Relaxed structures: Im-3m V(110) on Fm-3m Cu(111)

5 cells of V(110) on 6 of Cu(111), with [1-13] along [10-1]; the film is strained by +3.8% and +1.7% in the plane and −4.2% along its normal. The learned potential PET-MAD placed the film on the substrate, for up to three pairs of terminations. DFT then relaxed up to 6 Å on each side of the interface, with the rest of the substrate held and the rest of the film rigid, and the same atoms of each slab alone.

The interface (Cu36V30), relaxed in r2SCAN+rVV10:
66
Lattice="-5.0479 0 0 1.262 -6.5574 0 0 0 35.84" pbc="T T F"
Cu -2.523 -5.834 6.759
Cu 0.001 -5.834 6.759
Cu -3.785 -3.648 6.759
Cu -1.261 -3.648 6.759
Cu -2.523 -1.462 6.759
Cu 0.001 -1.462 6.759
Cu -3.786 -5.106 8.786
Cu -1.262 -5.106 8.786
Cu -2.524 -2.92 8.786
Cu 0 -2.92 8.786
Cu -3.786 -0.734 8.786
Cu -1.262 -0.734 8.786
Cu -3.781 -6.555 10.819
Cu -1.257 -6.555 10.819
Cu -2.519 -4.369 10.819
Cu 0.005 -4.369 10.819
Cu -3.781 -2.184 10.819
Cu -1.257 -2.184 10.819
Cu -2.517 -5.828 12.875
Cu 0.009 -5.819 12.869
Cu -3.779 -3.64 12.868
Cu -1.26 -3.644 12.867
Cu -2.504 -1.455 12.864
Cu 0.02 -1.459 12.864
Cu -3.772 -5.082 14.94
Cu -1.265 -5.111 14.939
Cu -2.529 -2.911 14.925
Cu -0.022 -2.943 14.917
Cu -3.752 -0.752 14.917
Cu -1.207 -0.714 14.901
Cu -3.587 -6.479 16.989
Cu -0.015 -4.463 17.045
Cu -2.455 -4.282 17.042
Cu -3.921 -2.267 16.986
Cu -1.295 -2.117 16.953
Cu -2.432 -0.074 16.962
V -1.54 -5.597 19.187
V -3.76 -4.349 19.227
V -0.933 -3.117 19.186
V -3.13 -1.669 19.186
V -0.601 -0.482 19.193
V -2.892 -6.323 21.137
V 0.426 -2.378 21.137
V -1.864 -1.073 21.136
V -0.097 -5.01 21.165
V -2.371 -3.692 21.164
V -1.492 -5.656 23.178
V -3.756 -4.349 23.168
V -0.971 -3.042 23.178
V -3.252 -1.728 23.15
V -0.471 -0.412 23.151
V -2.873 -6.317 25.142
V -0.097 -5.005 25.142
V -2.368 -3.694 25.142
V 0.408 -2.382 25.142
V -1.863 -1.071 25.142
V -1.49 -5.666 27.21
V -3.762 -4.355 27.21
V -0.986 -3.043 27.21
V -3.257 -1.732 27.21
V -0.481 -0.42 27.21
V -2.883 -6.33 29.086
V -0.107 -5.018 29.086
V -2.378 -3.707 29.086
V 0.398 -2.396 29.086
V -1.873 -1.084 29.086

The strained slab of Im-3m V(110) alone (V30), relaxed in r2SCAN+rVV10:
30
Lattice="-5.0479 0 0 1.262 -6.5574 0 0 0 23.04" pbc="T T F"
V -1.482 -5.654 6.64
V -3.753 -4.342 6.64
V -0.977 -3.031 6.64
V -3.248 -1.719 6.64
V -0.472 -0.408 6.64
V -2.866 -6.31 8.52
V -0.09 -4.998 8.52
V -2.361 -3.687 8.52
V 0.415 -2.375 8.52
V -1.857 -1.064 8.52
V -1.476 -5.652 10.563
V -3.747 -4.341 10.563
V -0.971 -3.029 10.563
V -3.243 -1.718 10.563
V -0.466 -0.406 10.563
V -2.865 -6.308 12.518
V -0.089 -4.996 12.518
V -2.36 -3.685 12.518
V 0.416 -2.373 12.518
V -1.856 -1.062 12.518
V -1.483 -5.657 14.586
V -3.754 -4.346 14.586
V -0.978 -3.034 14.586
V -3.249 -1.723 14.586
V -0.473 -0.411 14.586
V -2.875 -6.321 16.462
V -0.099 -5.009 16.462
V -2.37 -3.698 16.462
V 0.406 -2.386 16.462
V -1.866 -1.075 16.462
